Relaxed structures: amorphous In60Mg28Zn7Ge5 oxide

A learned potential made each cell by melting and quenching, and DFT then relaxed it at 0 K.

A cell of the glass, with its volume free (Ge2In26Mg12O58Zn3), relaxed in r2SCAN+rVV10:
101
Lattice="10.8578 0 0 0 10.8578 0 0 0 10.8578" pbc="T T T"
O 6.172 1.721 0.125
O 10.602 8.597 0.147
O 0.042 0.463 0.335
O 9.582 5.883 0.421
O 0.95 3.726 0.569
Mg 6.609 10.524 0.647
O 6.864 4.546 0.97
Zn 0.91 1.891 1.08
O 7.646 8.763 1.104
O 5.333 6.824 1.159
In 9.405 10.067 1.217
O 2.982 1.013 1.281
O 2.449 5.996 1.27
In 1.205 7.644 1.34
Mg 3.395 9.861 1.408
In 7.62 2.541 1.621
O 3.586 3.635 1.94
Mg 8.601 5.193 1.922
O 7.913 0.489 2.156
In 5.213 4.926 2.206
O 5.177 9.729 2.221
In 1.466 4.659 2.499
O 9.232 3.508 2.637
In 6.404 7.933 2.625
O 1.963 9.201 2.566
Ge 3.151 2.107 2.685
O 1.384 2.459 3.003
O 6.132 3.125 3.122
O 0.4 6.438 3.054
O 8.041 6.536 3.219
O 9.598 9.172 3.178
Mg 10.335 2.547 3.82
O 5.472 6.033 3.897
In 0.666 9.962 3.894
O 3.93 1.251 3.96
Zn 5.072 10.372 4.005
O 10.193 0.69 4.142
In 8.232 10.589 4.217
In 9.693 7.333 4.287
O 2.413 4.8 4.408
O 6.646 9.062 4.491
Mg 1.586 6.672 4.733
Ge 6.313 2.864 4.827
Mg 7.238 5.906 4.926
O 6.663 1.148 5.067
O 0.531 8.297 5.192
In 4.231 5.432 5.446
O 7.561 3.963 5.482
O 1.654 10.76 5.63
O 10.491 2.849 5.766
O 4.873 3.304 5.754
O 3.174 7.275 5.813
O 4.174 9.984 5.777
In 3.544 1.117 6.048
O 0.412 5.714 6.012
O 8.664 6.79 6.053
In 1.475 4.024 6.241
In 5.497 8.456 6.344
Mg 2.228 8.981 6.251
O 8.826 10.7 6.275
In 10.778 0.781 6.371
O 5.952 6.435 6.446
O 2.045 2.195 6.866
Mg 6.784 0.807 7.013
In 8.972 3.462 7.002
O 3.25 4.81 7.22
In 10.583 6.79 7.574
O 6.516 9.815 7.621
O 4.943 1.351 7.757
Mg 4.616 3.463 7.901
In 7.426 6.203 7.886
O 1.342 8.235 7.944
O 8.054 1.912 8.042
In 2.878 6.727 8.04
In 8.572 9.73 8.112
O 9.178 5.081 8.247
O 4.227 8.374 8.184
O 10.633 10.72 8.326
Mg 4.636 10.279 8.426
O 9.089 7.81 8.564
Mg 1.829 2.005 8.749
O 0.016 2.758 8.737
O 6.271 4.321 8.686
O 2.686 0.273 9.135
O 1.085 5.631 9.065
O 3.353 3.048 9.546
In 9.611 1.285 9.611
Zn 7.078 2.827 9.579
O 6.745 7.094 9.647
In 1.208 9.633 9.59
O 4.086 5.992 9.685
In 10.279 4.402 10.009
O 8.326 10.521 10.107
Mg 5.939 5.442 10.312
In 4.69 7.979 10.303
In 4.217 1.328 10.372
In 2.549 4.795 10.416
O 5.004 10.124 10.396
In 8.627 7.549 10.6
O 8.778 2.899 10.655
O 2.637 8.636 10.852

A cell of the glass, with its volume free (Ge2In26Mg12O58Zn3), relaxed in r2SCAN+rVV10:
101
Lattice="10.8962 0 0 0 10.8962 0 0 0 10.8962" pbc="T T T"
O 7.228 2.027 0.066
O 3.165 8.341 0.221
O 10.105 1.155 0.735
O 4.517 2.5 0.832
O 4.291 5.68 0.788
O 6.358 7.472 0.786
O 6.358 10.247 0.806
Mg 10.027 10.074 0.859
In 8.855 2.884 1.034
Mg 8.255 6.904 1.001
Mg 0.876 2.03 1.206
In 0.266 5.447 1.393
O 1.617 3.814 1.839
Zn 2.109 8.559 1.83
O 8.728 8.832 1.765
In 3.686 4.062 1.954
In 6.001 1.639 2.087
Ge 7.258 9.682 2.278
O 9.362 6.007 2.358
In 5.027 6.973 2.416
O 0.973 7.084 2.411
O 0.496 9.681 2.438
O 7.545 2.973 2.703
O 7.639 0.355 2.945
O 1.655 1.346 2.89
O 4.624 0.245 2.979
O 10.036 3.109 2.971
Mg 10.133 7.932 3.003
O 3.5 8.194 3.193
O 6.55 5.807 3.428
O 6.324 8.667 3.427
O 4.736 3.08 3.523
O 3.659 5.581 3.47
In 8.463 4.59 3.688
Ge 0.958 10.816 3.721
Mg 8.94 1.582 3.812
In 0.974 3.224 3.923
Mg 2.063 6.627 3.97
In 3.661 1.478 4.332
In 4.524 9.578 4.392
O 10.456 0.487 4.609
Mg 7.346 7.262 4.625
O 9.075 8.226 4.584
O 0.908 5.06 4.692
In 5.099 4.919 4.798
O 2.25 10.325 4.802
O 2.214 2.43 5.42
O 8.615 5.654 5.443
O 8.631 2.499 5.534
O 1.275 7.413 5.577
O 5.069 0.651 5.735
O 5.972 6.668 6.041
In 10.021 7.318 6.148
O 5.988 3.658 6.199
In 6.887 1.621 6.32
O 4.16 8.961 6.341
Mg 9.776 10.737 6.386
Mg 1.938 8.98 6.503
O 7.849 10.626 6.501
O 3.573 5.399 6.599
In 1.467 5.512 6.669
Zn 9.778 2.949 7.061
In 7.328 5.393 7.076
In 1.619 1.593 7.216
Mg 4.395 7.22 7.231
O 10.658 9.155 7.157
Zn 7.363 9.022 7.352
O 0.823 3.61 7.585
In 4.481 10.728 7.596
O 10.495 1.193 7.736
In 4.422 3.819 7.687
O 2.276 10.559 7.661
O 10.746 6.223 7.839
O 8.286 7.408 7.754
O 3.632 1.923 7.971
O 8.636 4.027 8.198
O 2.514 7.726 8.252
O 6.451 1.718 8.385
O 6.048 4.659 8.683
O 6.099 9.694 8.68
In 9.939 8.551 9.006
O 4.945 7.148 9.217
Mg 7.215 3.267 9.394
In 9.548 5.463 9.431
O 3.297 4.237 9.467
In 2.265 9.445 9.473
In 1.243 3.849 9.624
Mg 10.616 0.679 9.673
In 7.176 0.295 9.773
O 8.987 10.3 9.8
O 3.999 10.661 9.838
In 3.03 6.459 9.957
In 3.635 1.811 10.072
O 1.518 1.819 10.205
O 0.452 9.753 10.269
O 1.157 5.792 10.42
In 5.966 5.751 10.428
O 9.57 7.207 10.509
In 5.195 8.896 10.491
O 10.331 3.927 10.823
O 7.827 4.93 10.843

A cell of the glass, with its volume free (Ge2In26Mg12O58Zn3), relaxed in r2SCAN+rVV10:
101
Lattice="10.7848 0 0 0 10.7848 0 0 0 10.7848" pbc="T T T"
O 2.685 2.004 0.057
Ge 6.247 0.659 0.247
Ge 0.232 8.252 0.164
In 2.972 10.725 0.324
O 9.733 6.832 0.542
O 1.027 4.372 0.62
O 3.878 5.072 0.814
O 7.438 1.72 1.002
In 8.141 8.505 1.047
O 1.665 7.487 1.116
O 4.884 0.269 1.317
In 0.26 0.516 1.622
In 2.679 3.39 1.673
O 4.707 8.068 1.713
In 8.527 5.372 1.834
O 10.292 9.217 1.848
O 6.437 5.185 1.993
Zn 0.423 5.168 2.331
O 2.163 10.342 2.29
O 7.416 10.004 2.381
In 3.522 6.495 2.47
O 1.336 2.089 2.631
O 8.085 7.239 2.708
Mg 7.718 1.249 3.013
In 1.187 8.515 3.049
In 5.355 9.679 2.954
Zn 5.584 3.941 3.113
O 2.202 4.965 3.122
O 9.684 0.952 3.151
O 9.599 4.136 3.156
O 3.992 2.772 3.306
O 0.094 6.705 3.488
Mg 2.834 1.009 3.552
Mg 6.397 6.587 3.591
In 9.129 9.792 3.874
O 6.817 2.736 3.999
O 4.688 5.599 4.042
O 2.692 7.589 4.145
O 4.448 0.156 4.329
In 0.156 2.39 4.331
Mg 9.169 6.738 4.42
O 5.735 8.259 4.463
Mg 3.31 4.181 4.596
O 7.574 0.146 4.813
O 7.626 5.616 4.787
O 0.275 9.379 4.821
Mg 8.222 3.777 4.941
In 5.254 1.886 5.133
In 1.229 6.025 5.218
O 1.785 1.177 5.252
O 8.473 8.357 5.32
O 1.377 3.906 5.434
O 9.411 2.399 5.734
In 4.2 7.484 5.667
Mg 6.815 9.341 5.665
Mg 1.766 10.164 5.968
O 4.13 3.403 6.213
O 10.246 6.407 6.177
Zn 8.284 0.895 6.47
In 10.082 8.413 6.689
O 3.436 9.251 6.671
In 7.326 6.081 6.78
O 2.616 6.456 6.772
O 6.2 1.244 6.867
In 2.189 2.543 6.902
O 5.357 6.364 6.995
O 7.884 4.114 7.106
O 6.204 9.221 7.513
O 9.097 10.201 7.546
Mg 9.688 3.08 7.56
O 0.889 9.439 7.622
Mg 3.981 5.188 7.795
In 4.713 10.627 7.823
O 3.329 1.288 8.077
O 0.511 1.903 8.065
In 6.59 2.825 8.149
O 8.551 7.205 8.094
In 2.436 8.148 8.249
O 8.393 1.86 8.63
O 2.522 4.056 8.823
In 7.791 9.06 8.785
In 10.644 0.09 8.928
O 5.282 4.133 9.091
O 10.212 4.073 9.156
Mg 3.886 2.635 9.41
In 9.559 5.953 9.418
O 3.709 6.815 9.357
O 0.742 7.185 9.432
O 3.78 9.589 9.545
O 5.546 1.436 9.632
Mg 1.013 2.974 9.789
O 9.452 9.127 10.156
In 2.176 5.716 10.287
In 4.988 8.179 10.423
In 8.857 2.724 10.457
O 6.78 7.169 10.457
O 6.726 9.812 10.477
O 1.075 9.89 10.496
O 10.509 1.518 10.675
O 8.048 4.626 10.665
In 5.922 5.216 10.747

A cell of the glass, with its volume free (Ge2In26Mg12O58Zn3), relaxed in r2SCAN+rVV10:
101
Lattice="10.8796 0 0 0 10.8796 0 0 0 10.8796" pbc="T T T"
O 0.693 5.047 0.116
In 0.404 9.403 0.162
In 2.835 1.229 0.388
O 8.619 5.836 0.438
O 8.938 2.625 0.505
In 6.924 7.072 0.599
Mg 2.361 4.189 0.693
In 5.961 9.993 0.846
In 3.671 7.122 1.042
O 9.972 0.076 1.075
In 10.467 6.436 1.074
O 1.232 2.491 1.155
O 1.805 10.55 1.295
O 10.353 8.378 1.801
O 6.699 3.694 1.949
O 7.283 8.63 1.935
O 7.033 0.603 2.142
O 5.457 6.551 2.169
In 0.387 1.027 2.482
O 3.578 1.311 2.528
In 8.22 2.371 2.469
O 3.241 4.663 2.463
In 8.754 9.963 2.5
O 2.545 7.66 2.733
O 4.934 9.734 2.724
Mg 5.263 4.653 2.774
In 2.895 9.729 2.922
O 9.677 3.663 3.15
O 0.027 6.11 3.236
Mg 5.934 8.086 3.326
In 5.431 0.979 3.388
O 9.34 0.869 3.642
In 2.884 2.997 3.668
O 1.012 10.104 3.784
Mg 2.332 6.037 3.894
In 0.13 8.207 3.873
Ge 9.652 5.119 4.05
O 1.218 1.863 4.227
O 4.978 3.018 4.325
O 8.222 6.052 4.506
O 9.154 9.065 4.452
O 1.987 4.345 5.054
O 6.531 0.727 5.161
O 3.945 6.407 5.21
O 6.212 8.273 5.207
O 1.358 7.336 5.338
O 3.489 10.002 5.261
In 1.699 0.216 5.52
In 9.071 0.136 5.658
Mg 0.498 3.05 5.716
O 10.143 4.675 5.729
Mg 8.156 7.929 5.852
In 5.808 2.474 6.233
Zn 5.607 6.614 6.178
Zn 8.085 5.068 6.29
In 3.172 8.137 6.263
In 5.815 10.014 6.367
Zn 0.34 6.098 6.547
O 9.883 1.952 6.563
O 0.087 10.331 6.616
O 7.594 3.313 6.744
In 3.101 5.006 6.694
O 1.711 1.811 6.886
O 7.91 9.754 6.935
O 9.737 7.298 7.083
O 7.228 6.546 7.189
O 4.295 3.443 7.389
O 5.068 0.875 7.56
O 4.818 8.821 7.779
O 1.479 5.397 7.898
O 4.485 6.12 7.883
Ge 8.99 2.71 7.957
O 2.121 8.376 8.006
In 0.104 8.693 7.955
Mg 0.39 0.797 8.163
In 3.222 1.824 8.26
O 8.071 1.317 8.547
Mg 5.868 7.298 8.79
O 8.887 4.313 8.854
In 8.873 6.424 8.939
Mg 8.227 9.69 8.884
O 2.15 0.255 9.239
O 10.408 2.202 9.156
O 10.187 10.165 9.294
In 6.152 1.11 9.375
In 4.627 4.543 9.376
In 3.457 9.36 9.411
Mg 1.617 6.39 9.611
O 7.63 7.967 9.557
O 10.659 7.384 9.778
O 5.979 3.033 9.867
O 3.155 2.952 10.058
O 6.27 5.682 10.056
Mg 9.145 0.931 10.337
O 7.397 10.644 10.374
O 4.546 0.156 10.508
O 3.274 5.633 10.562
Mg 10.696 3.309 10.743
O 2.183 8.207 10.693
O 5.055 8.267 10.696
In 7.493 4.052 10.832

A cell of the glass, with its volume free (Ge3In24Mg12O57Zn3), relaxed in r2SCAN+rVV10:
99
Lattice="10.8005 0 0 0 10.8005 0 0 0 10.8005" pbc="T T T"
In 4.892 1.495 0.016
In 1.638 0.153 0.221
O 6.552 2.966 0.211
O 8.853 1.276 0.415
In 10.428 2.77 0.621
O 10.083 6.334 0.727
O 8.012 9.253 0.674
O 0.417 9.287 0.767
O 7.346 5.774 0.882
O 4.187 4.912 1.115
O 2.589 7.588 1.085
O 3.334 2.28 1.361
O 1.05 4.121 1.445
O 5.141 8.398 1.545
O 5.816 0.695 1.748
O 0.376 1.166 1.743
In 9.616 10.412 1.756
In 7.438 2.012 1.922
In 7.079 7.743 1.955
In 4.034 6.68 2.333
O 9.109 3.602 2.375
O 2.479 10.472 2.374
Mg 1.503 8.73 2.528
In 4.454 10.161 2.519
In 10.624 5.259 2.678
Mg 1.99 1.54 2.833
In 4.326 3.427 2.828
Mg 7.473 4.923 2.829
O 6.021 6.298 3.234
O 8.496 0.831 3.263
O 6.38 3.295 3.355
O 0.551 7.12 3.378
O 7.984 8.832 3.411
O 10.672 9.634 3.492
Mg 9.755 2.298 3.751
O 3.583 5.181 3.843
O 8.882 5.98 3.814
O 3.19 7.954 3.855
O 3.356 2.186 4.209
Mg 7.169 10.413 4.202
O 0.691 1.794 4.419
In 9.602 7.976 4.396
O 0.798 4.624 4.54
O 5.149 10.301 4.466
In 1.917 6.357 4.794
In 0.566 10.666 5.113
In 5.145 5.686 5.194
Mg 6.825 2.842 5.317
O 8.887 3.041 5.413
In 1.94 3.227 5.501
In 4 8.867 5.607
Mg 3.899 0.937 5.77
In 8.647 5.359 5.838
O 7.7 0.182 5.939
O 6.723 4.67 5.944
O 2.367 10.186 5.942
O 10.379 8.924 6.208
O 8.009 7.366 6.431
O 5.423 2.141 6.459
O 3.468 4.761 6.534
O 5.02 7.295 6.509
O 2.309 7.4 6.502
O 10.382 0.77 6.909
Ge 9.529 2.338 6.912
O 10.302 5.915 6.855
O 2.701 2.046 7.019
Mg 9.042 10.125 6.959
O 4.697 10.298 7.19
In 6.429 0.635 7.453
O 0.149 3.202 7.49
Mg 4.194 3.217 7.562
In 1.324 8.879 7.602
Mg 9.437 7.447 7.818
O 8.118 2.17 7.922
In 3.372 6.324 8.021
In 6.567 7.262 7.966
Mg 1.212 1.573 8.177
Zn 0.46 5.009 8.167
O 8.321 9.332 8.526
Zn 3.553 10.177 8.655
O 5.286 5.783 8.791
O 0.19 7.712 8.843
O 1.604 10.561 8.823
O 3.07 8.161 9.029
O 8.267 6.435 9.106
O 1.895 5.357 9.384
O 4.26 3.132 9.538
O 6.604 0.498 9.588
O 5.968 8.513 9.595
Mg 7.963 2.276 9.815
Ge 7.297 9.639 9.914
O 1.232 2.17 10.076
O 9.171 3.972 10.122
In 5.641 4.72 10.457
Ge 8.783 5.64 10.56
In 0.986 7.381 10.631
Zn 4.148 8.478 10.626
O 3.74 10.554 10.573
In 2.526 3.79 10.766

A cell of the glass, with its volume free (Ge2In26Mg12O58Zn3), relaxed in r2SCAN+rVV10:
101
Lattice="10.8631 0 0 0 10.8631 0 0 0 10.8631" pbc="T T T"
O 5.993 2.465 0.104
Zn 4.282 3.396 0.086
O 7.349 5.681 0.084
O 9.231 3.633 0.156
O 8.613 8.902 0.308
O 0.79 9.98 0.417
O 3.783 9.97 0.36
Mg 7.329 3.73 0.611
O 10.541 6.906 0.577
O 9.776 1.047 1.026
O 3.385 1.822 0.962
O 1.321 4.237 1.045
O 4.531 5.003 1.189
O 6.733 10.764 1.17
Mg 5.226 1.027 1.308
O 2.649 6.91 1.623
In 10.486 2.87 1.814
O 5.659 8.199 1.823
In 6.263 6.138 1.964
In 9.334 8.106 2.092
In 3.572 8.739 2.061
In 0.758 5.948 2.203
In 8.256 0.473 2.439
O 6.971 4.146 2.447
Zn 0.54 10.517 2.359
O 10.064 4.668 2.806
Mg 3.443 5.463 2.823
O 0.924 1.638 2.997
In 2.974 1.665 3.024
O 0.231 7.71 3.139
O 9.685 9.946 3.133
O 2.486 10.327 3.078
O 7.766 7.245 3.159
O 5.048 1.575 3.257
O 9.206 2.071 3.611
Mg 5.386 3.647 3.635
Mg 6.263 8.687 3.736
O 3.247 3.642 3.772
In 8.402 3.979 3.944
O 5.118 5.67 3.853
O 4.214 8.405 4.129
O 7.177 10.463 4.144
O 1.897 5.726 4.205
In 0.159 1.777 4.964
O 6.68 3.115 4.99
In 6.084 1.107 5.139
Zn 7.987 6.761 5.099
In 0.426 7.164 5.089
In 3.036 9.789 5.112
Mg 8.862 9.794 5.057
Ge 2.392 4.237 5.315
In 4.71 6.804 5.561
O 9.442 7.994 5.647
O 0.72 3.643 5.671
O 8.558 5.046 5.705
O 6.483 7.856 5.659
O 10.068 0.249 5.911
O 1.869 0.584 5.883
O 4.667 10.741 6.134
O 1.593 8.644 6.158
O 3.356 3.036 6.34
O 3.265 5.488 6.473
Mg 7.277 3.71 6.805
O 0.456 6.237 6.916
O 7.959 9.861 6.895
Mg 10.082 4.757 7.093
O 6.655 1.718 7.171
In 3.386 1.172 7.271
O 4.153 8.044 7.298
Mg 6.116 9.195 7.254
In 0.677 10.222 7.339
In 8.619 0.882 7.378
O 9.131 3.023 7.498
In 2.218 7.02 7.567
In 8.953 8.023 7.72
Mg 4.099 4.027 7.877
O 5.911 4.719 7.851
O 8.761 5.957 8.36
O 10.528 0.661 8.612
O 2.484 10.534 8.594
O 7.148 8.152 8.748
O 10.56 8.854 8.771
O 4.17 2.204 8.887
In 6.525 6.231 9.045
O 5.599 10.181 9.081
In 6.103 1.343 9.192
O 0.191 4.57 9.185
In 3.878 8.966 9.267
In 9.904 2.519 9.394
O 8.182 1.027 9.496
O 3.09 4.613 9.646
O 2.321 7.47 9.584
O 1.158 2.26 10.069
Ge 1.526 3.977 10.168
O 5.047 7.368 10.152
In 9.42 5.637 10.291
In 9.668 10.479 10.296
Mg 0.717 8.205 10.369
In 2.28 0.519 10.568
Mg 3.546 6.283 10.805
In 6.513 9.031 10.793
